Relaxed surfaces of LiNbAl2Ti2O10 (Amm2)

Miller indices refer to the conventional cell with roughly a = 9.9 Å, b = 3.7 Å, c = 9.6 Å. A slab's termination, or an adsorbate's site, needn't be the most stable one. Unless it was free, the lattice is the bulk crystal's, which may come from another functional.

A (100) slab (4 Al, 2 Li, 2 Nb, 20 O and 4 Ti atoms), relaxed in r2SCAN:
32
Lattice="3.6401 0 0 0 9.5311 0 0 0 24.9467" pbc="T T F"
Li 0 1.928 7.393
O 1.82 2.606 7.4
O 1.82 5.197 8.725
O 0 0.44 8.776
Ti 1.82 3.426 8.915
O 1.82 7.768 9.294
Ti 0 8.356 9.429
O 0 3.01 9.464
Al 1.82 6.096 10.222
Al 0 1.438 10.37
O 1.82 1.768 10.731
O 0 6.637 10.718
O 0 9.224 11.114
O 1.82 4.557 11.263
O 0 2.464 12.352
Nb 1.82 3.116 12.353
O 1.82 7.229 12.595
Nb 0 7.882 12.593
O 0 9.323 13.683
O 1.82 4.459 13.832
O 1.82 1.871 14.228
O 0 6.534 14.215
Al 1.82 6.203 14.576
Al 0 1.33 14.724
Ti 1.82 3.59 15.518
O 1.82 7.775 15.483
O 0 3.002 15.653
Ti 0 8.192 16.032
O 0 0.432 16.222
O 1.82 5.206 16.17
O 0 7.371 17.547
Li 1.82 6.694 17.554

A (100) slab (2 Al, 1 Li, 1 Nb, 10 O and 2 Ti atoms), relaxed in r2SCAN with the first 6 atoms held:
16
Lattice="3.6401 0 0 1.8201 4.7655 0 0 0 23.4967" pbc="T T F"
Al 3.64 1.391 10.416
O 1.82 1.82 10.718
O 1.82 4.47 11.186
O 3.64 2.402 12.473
Nb 1.82 3.129 12.473
O 1.82 4.47 13.761
Li 3.64 1.879 7.48
O 1.82 2.709 7.468
O 3.64 0.512 8.835
Ti 1.82 3.468 9.002
O 3.64 3.052 9.577
O 1.82 1.846 14.297
Al 3.64 1.448 14.538
Ti 1.82 3.63 15.526
O 3.64 3.046 15.615
O 3.64 0.475 16.108

A (010) slab (12 Al, 6 Li, 6 Nb, 60 O and 12 Ti atoms), relaxed in r2SCAN with the first 32 atoms held:
96
Lattice="9.5311 0 0 0 10.1667 0 0 0 23.8803" pbc="T T F"
O 1.956 0 11.03
Li 7.817 0 11.03
O 9.053 1.45 11.03
Ti 1.259 1.748 11.03
O 6.507 2.089 11.03
Al 8.14 3.026 11.03
O 2.945 3.328 11.03
O 0.296 3.796 11.03
Nb 1.637 5.083 11.03
O 7.129 5.083 11.03
O 0.296 6.371 11.03
O 2.945 6.839 11.03
Al 8.14 7.141 11.03
O 6.507 8.077 11.03
Ti 1.259 8.419 11.03
O 9.053 8.717 11.03
Li 3.051 0 12.85
O 6.721 0 12.85
O 4.288 1.45 12.85
Ti 6.025 1.748 12.85
O 1.741 2.089 12.85
Al 3.375 3.026 12.85
O 7.711 3.328 12.85
O 5.061 3.796 12.85
O 2.363 5.083 12.85
Nb 6.402 5.083 12.85
O 5.061 6.371 12.85
O 7.711 6.839 12.85
Al 3.375 7.141 12.85
O 1.741 8.077 12.85
Ti 6.025 8.419 12.85
O 4.288 8.717 12.85
O 2.22 3.569 6.632
O 0.321 6.782 6.856
O 2.016 0.055 7.019
O 9.332 1.994 6.979
Ti 1.505 1.843 7.276
O 6.783 1.988 7.423
O 7.082 4.785 7.356
Nb 1.557 5.184 7.396
O 6.775 8.209 7.382
Li 7.683 0.132 7.47
O 2.733 6.839 7.503
Ti 1.406 8.498 7.453
Al 8.112 3.227 7.589
Al 8.349 7.465 7.632
O 9.254 9.011 7.717
O 0.013 4.424 7.878
O 4.282 1.547 9.015
Ti 6.094 1.792 9.093
O 1.8 2.138 9.072
Nb 6.453 5.108 9.054
O 5.123 6.45 9.093
Ti 6.093 8.44 9.095
O 4.335 8.777 9.09
O 5.063 3.844 9.165
O 2.402 4.852 9.157
O 7.839 6.809 9.22
Al 3.468 7.214 9.204
O 1.82 8.248 9.224
O 6.747 0.026 9.27
Li 3.212 0.056 9.326
O 7.691 3.296 9.319
Al 3.454 3.09 9.371
Al 8.22 3.09 14.509
O 1.982 0.026 14.611
Li 7.977 0.056 14.554
O 2.926 3.296 14.561
O 0.297 3.844 14.715
O 7.167 4.852 14.723
O 3.073 6.809 14.66
Al 8.233 7.214 14.676
O 6.585 8.248 14.656
Ti 1.328 1.792 14.788
O 6.566 2.138 14.808
Nb 1.687 5.108 14.826
O 0.357 6.45 14.787
Ti 1.328 8.44 14.785
O 9.1 8.777 14.791
O 9.047 1.547 14.866
O 4.779 4.424 16.003
Al 3.583 7.465 16.248
O 4.488 9.011 16.164
Al 3.347 3.227 16.291
Li 2.918 0.132 16.41
O 7.498 6.839 16.377
Ti 6.171 8.498 16.427
O 2.017 1.988 16.457
O 2.317 4.785 16.524
Nb 6.323 5.184 16.484
O 2.009 8.209 16.499
Ti 6.271 1.843 16.604
O 6.782 0.055 16.861
O 4.567 1.994 16.902
O 5.086 6.782 17.024
O 6.986 3.569 17.248

A (302) slab (8 Al, 4 Li, 4 Nb, 40 O and 8 Ti atoms), relaxed in r2SCAN with the first 23 atoms held:
64
Lattice="3.6401 0 0 1.8201 17.5429 0 0 0 27.2743" pbc="T T F"
O 1.82 11.2 11.599
O 3.64 13.941 11.769
O 3.64 16.764 11.997
O 3.64 3.834 12.4
O 3.64 6.779 12.914
O 1.82 1.667 12.952
O 1.82 9.211 13.062
Nb 1.82 7.371 13.335
Al 1.82 11.031 13.413
Ti 3.64 1.862 13.51
O 1.82 12.905 13.596
Ti 3.64 13.496 13.597
O 3.64 11.206 13.907
Li 3.64 16.932 13.896
Al 3.64 4.763 14.004
O 1.82 5.287 14.007
O 3.64 15.084 14.361
O 3.64 0.282 14.531
O 3.64 3.105 14.759
O 1.82 7.718 15.161
O 3.64 5.551 15.714
O 1.82 10.663 15.675
O 3.64 13.094 15.824
O 1.82 1.019 6.853
O 3.64 11.12 6.973
O 1.82 16.336 7.474
Ti 1.82 11.342 7.568
Nb 3.64 17.142 7.808
O 1.82 12.999 8.143
Al 1.82 14.708 8.495
O 3.64 15.011 8.622
O 1.82 10.245 9.047
O 1.82 0.091 9.597
O 1.82 3.123 10.088
O 3.64 5.401 10.185
O 1.82 15.177 10.269
Nb 3.64 3.604 10.598
O 3.64 8.856 10.687
Ti 1.82 9.653 10.717
Ti 3.64 15.483 10.765
Al 3.64 7.049 10.921
Al 1.82 0.882 11.245
O 3.64 1.479 11.22
O 1.82 7.175 11.201
Li 1.82 13.099 11.339
Al 3.64 14.868 16.143
Ti 1.82 5.915 16.287
Nb 3.64 11.278 16.316
O 3.64 16.743 16.301
Ti 1.82 17.136 16.344
Al 1.82 8.826 16.56
O 1.82 15.165 16.603
Li 3.64 3.597 16.667
O 3.64 9.142 16.716
O 1.82 4.354 17.266
O 1.82 7.209 17.547
O 3.64 0.722 17.72
O 3.64 11.53 18.017
O 3.64 3.309 18.872
Ti 1.82 3.841 19.107
Al 3.64 1.574 19.204
Li 1.82 6.837 19.324
O 1.82 1.761 19.72
O 1.82 5.218 20.071

A (011) slab (16 Al, 8 Li, 8 Nb, 80 O and 16 Ti atoms), relaxed in r2SCAN with the first 56 atoms held:
128
Lattice="10.1667 0 0 0 10.2025 0 0 0 27.1114" pbc="T T F"
O 0 4.425 11.144
O 0 9.526 11.144
Nb 5.083 4.127 11.257
Nb 5.083 9.228 11.257
Ti 1.748 3.774 11.392
Ti 8.419 3.774 11.392
Ti 1.748 8.875 11.392
Ti 8.419 8.875 11.392
O 3.796 2.874 11.736
O 6.371 2.874 11.736
O 3.796 7.975 11.736
O 6.371 7.975 11.736
O 1.45 2.151 12.012
O 8.717 2.151 12.012
O 1.45 7.253 12.012
O 8.717 7.253 12.012
Al 3.026 1.298 12.338
Al 7.141 1.298 12.338
Al 3.026 6.399 12.338
Al 7.141 6.399 12.338
Li 0 0.996 12.453
Li 0 6.097 12.453
O 5.083 0.353 12.698
O 5.083 5.455 12.698
O 2.089 4.874 12.92
O 8.077 4.874 12.92
O 2.089 9.975 12.92
O 8.077 9.975 12.92
O 3.328 1.546 14.191
O 6.839 1.546 14.191
O 3.328 6.648 14.191
O 6.839 6.648 14.191
O 0 0.622 14.544
O 0 5.723 14.544
Nb 5.083 0.324 14.658
Nb 5.083 5.425 14.658
Ti 1.748 5.072 14.793
Ti 8.419 5.072 14.793
Ti 1.748 10.174 14.793
Ti 8.419 10.174 14.793
O 3.796 4.172 15.137
O 6.371 4.172 15.137
O 3.796 9.274 15.137
O 6.371 9.274 15.137
O 1.45 3.45 15.412
O 8.717 3.45 15.412
O 1.45 8.551 15.412
O 8.717 8.551 15.412
Al 3.026 2.597 15.738
Al 7.141 2.597 15.738
Al 3.026 7.698 15.738
Al 7.141 7.698 15.738
Li 0 2.295 15.854
Li 0 7.396 15.854
O 5.083 1.652 16.099
O 5.083 6.753 16.099
O 6.633 3.048 6.934
O 3.534 8.15 6.934
O 10.124 3.048 7.22
O 0.043 8.149 7.22
O 3.305 3.83 7.398
O 6.862 8.931 7.398
O 3.273 1.402 7.778
Nb 4.961 2.656 7.807
Ti 8.359 2.72 7.754
O 6.893 6.503 7.778
Ti 1.808 7.822 7.754
Nb 5.206 7.757 7.807
Ti 1.655 2.696 7.944
Ti 8.512 7.797 7.944
O 8.325 1.08 8.352
O 1.841 6.182 8.352
O 5.66 1.158 8.541
O 4.507 6.259 8.541
O 1.137 1.258 8.943
Al 3.201 5.056 8.884
O 9.03 6.36 8.943
Al 6.966 10.157 8.884
Al 2.661 0.385 9.113
Al 7.505 5.486 9.113
O 8.121 3.795 9.239
O 2.045 8.896 9.239
O 5.021 3.811 9.29
O 5.146 8.912 9.29
Li 9.815 0.217 9.358
O 1.863 3.794 9.402
Li 0.351 5.318 9.358
O 8.303 8.895 9.402
O 6.84 0.206 10.738
O 3.328 0.319 10.738
O 3.326 5.307 10.738
O 6.838 5.42 10.738
O 2.093 1.043 16.287
O 8.117 1.054 16.263
O 8.074 6.144 16.287
O 2.05 6.155 16.263
O 3.365 2.891 17.501
O 6.911 2.864 17.481
O 3.256 7.965 17.481
O 6.801 7.992 17.501
O 0.074 2.026 17.911
O 10.092 7.128 17.911
Nb 5.145 1.718 18.204
Nb 5.021 6.819 18.204
Ti 1.829 1.375 18.34
Ti 8.497 1.433 18.267
Ti 1.67 6.534 18.267
Ti 8.337 6.477 18.34
O 3.834 0.436 18.614
O 6.453 0.412 18.601
O 3.714 5.513 18.601
O 6.333 5.537 18.614
Al 2.834 3.965 18.835
O 1.31 4.848 18.785
Al 7.333 9.066 18.835
O 8.857 9.949 18.785
Al 7.075 3.859 18.995
O 8.614 4.857 19
Al 3.092 8.96 18.995
O 1.553 9.959 19
Li 10.064 3.635 19.283
Li 0.102 8.736 19.283
O 5.385 3.047 19.45
O 4.782 8.148 19.45
O 2.187 2.549 19.683
O 8.133 2.502 19.659
O 2.034 7.603 19.659
O 7.98 7.65 19.683
